Relaxed crystal structures

Sc16Mg16Al32F (Fmmm), no spin, relaxed in r2SCAN:
{"group": "Fmmm", "cell": {"a": 16.907, "b": 16.957, "c": 16.756}, "sites": [["F", "4a", 0, 0, 0], ["Mg", "8g", 0.1279, 0, 0], ["Mg", "8g", 0.3736, 0, 0], ["Mg", "16o", 0.1256, 0.2516, 0], ["Mg", "16n", 0.127, 0, 0.2524], ["Mg", "16l", 0.1251, 0.25, 0.25], ["Sc", "8h", 0, 0.131, 0], ["Sc", "8h", 0, 0.3757, 0], ["Sc", "16o", 0.2485, 0.125, 0], ["Sc", "16m", 0, 0.1257, 0.2512], ["Sc", "16k", 0.25, 0.1254, 0.25], ["Al", "8i", 0, 0, 0.1401], ["Al", "8i", 0, 0, 0.3757], ["Al", "16n", 0.249, 0, 0.1256], ["Al", "16m", 0, 0.2512, 0.1252], ["Al", "16j", 0.25, 0.25, 0.125], ["Al", "32p", 0.1246, 0.1246, 0.1258], ["Al", "32p", 0.3744, 0.1249, 0.1247]]}

ScMgAl2 (P4/mmm), relaxed in BEEF-vdW:
{"group": "P4/mmm", "cell": {"a": 4.237, "c": 4.18}, "sites": [["Sc", "1a", 0, 0, 0], ["Mg", "1c", 0.5, 0.5, 0], ["Al", "2e", 0, 0.5, 0.5]]}
